Relaxed structures from a DFT study of anatase TiO2 with 2 La for Ti and 1 Mo for Ti in 8 formula units; lowest arrangement found, stress-free

They can include metastable forms, forms that only their symmetry keeps from distorting, and reference structures, such as a clean host or a free molecule. Many lattices were held, and may come from another functional. Learned potentials proposed many of the starting structures, and made any amorphous part.

A crystal, started in the anatase structure (2 La, 1 Mo, 16 O and 5 Ti atoms), loosely relaxed in PBEsol with the lattice free:
24
Lattice="3.8262 3.6029 -0.3978 4.1275 -3.9052 -0.4451 1.0492 -0.0567 -10.7478" pbc="T T T"
La 1.754 -0.121 -10.778
O 5.433 -1.735 -10.687
O 6.112 1.2 -10.744
O 8.344 -0.749 -9.465
O 3.54 0.226 -8.965
La 4.089 -2.056 -8.68
Ti 3.917 1.699 -8.04
O 6.286 -1.909 -7.761
O 5.883 1.429 -7.682
O 4.287 -1.918 -5.983
O 4.209 1.666 -5.958
Mo 2.593 -1.966 -5.518
O 6.38 -0.212 -5.527
Ti 2.497 1.801 -5.497
O 2.293 -0.134 -5.202
O 2.239 1.764 -3.551
O 2.441 -1.978 -3.55
Ti 6.187 -0.314 -3.417
O 4.445 -0.202 -3.011
Ti 2.166 -0.066 -2.995
O 0.465 -0.086 -2.522
O 6.43 -0.492 -1.607
O 2.724 0.101 -1.257
Ti 4.622 -0.203 -0.955

A crystal, started in the anatase structure (2 La, 1 Mo, 16 O and 5 Ti atoms), relaxed in PBEsol with the lattice free:
24
Lattice="3.6566 3.7535 -0.3387 3.9169 -4.014 0.39 -0.0603 0.9066 -10.8034" pbc="T T T"
O 3.61 2.989 -10.712
O 3.77 -0.842 -10.329
O 4.059 1.387 -9.035
Mo 3.674 3.181 -8.795
O 3.599 -2.834 -8.654
La 3.795 -0.625 -7.778
O 2.215 2.94 -7.788
O 1.467 -0.102 -7.51
O 4.136 1.09 -6.045
O 3.446 -1.989 -5.764
La 1.827 1.619 -5.485
Ti 5.614 1.517 -5.072
O 1.659 -0.373 -4.407
O 5.967 -0.234 -4.393
O 1.787 1.863 -3.066
O 5.554 1.72 -3.01
Ti 5.701 -0.362 -2.514
Ti 1.844 -0.225 -2.534
O 3.652 3.812 -2.434
O 3.755 -0.108 -2.119
O 5.662 0.038 -0.537
O 1.869 0.135 -0.457
Ti 3.752 0.078 -0.229
Ti 3.859 -3.571 0.166

A crystal, started in the anatase structure (2 La, 1 Mo, 16 O and 5 Ti atoms), relaxed in r2SCAN+rVV10 with the lattice free:
24
Lattice="3.6586 3.76 -0.3368 3.9218 -4.0236 0.3884 -0.0612 0.9022 -10.8174" pbc="T T T"
O 3.61 2.99 -10.736
O 3.778 -0.849 -10.354
O 4.078 1.391 -9.054
Mo 3.674 3.182 -8.818
O 3.584 -2.85 -8.674
La 3.797 -0.631 -7.792
O 2.224 2.927 -7.807
O 1.457 -0.095 -7.534
O 4.146 1.089 -6.05
O 3.438 -2 -5.77
La 1.826 1.615 -5.492
Ti 5.617 1.513 -5.067
O 1.652 -0.382 -4.403
O 5.973 -0.238 -4.394
O 1.794 1.863 -3.051
O 5.559 1.719 -3
Ti 5.709 -0.371 -2.513
Ti 1.844 -0.231 -2.531
O 3.656 3.819 -2.43
O 3.758 -0.115 -2.121
O 5.667 0.041 -0.541
O 1.871 0.134 -0.448
Ti 3.762 0.081 -0.233
Ti 3.867 -3.574 0.163

A crystal, started in the anatase structure (2 La, 1 Mo, 16 O and 5 Ti atoms), relaxed in LDA with the lattice free:
24
Lattice="3.6302 3.7067 -0.3381 3.8814 -3.9583 0.3753 -0.04 0.8804 -10.7333" pbc="T T T"
O 3.616 2.96 -10.647
O 3.775 -0.845 -10.266
O 4.056 1.364 -8.994
Mo 3.647 3.14 -8.727
O 3.52 -2.805 -8.604
La 3.767 -0.62 -7.74
O 2.197 2.862 -7.727
O 1.458 -0.087 -7.452
O 4.112 1.062 -6.019
O 3.421 -1.961 -5.744
La 1.821 1.592 -5.46
Ti 5.579 1.493 -5.046
O 1.631 -0.375 -4.381
O 5.958 -0.234 -4.376
O 5.517 1.689 -3.002
O 1.775 1.823 -3.043
Ti 5.654 -0.333 -2.513
Ti 1.836 -0.192 -2.525
O 3.629 3.748 -2.415
O 3.731 -0.11 -2.118
O 5.622 0.051 -0.552
O 1.864 0.143 -0.46
Ti 3.751 0.06 -0.229
Ti 3.85 -3.559 0.154
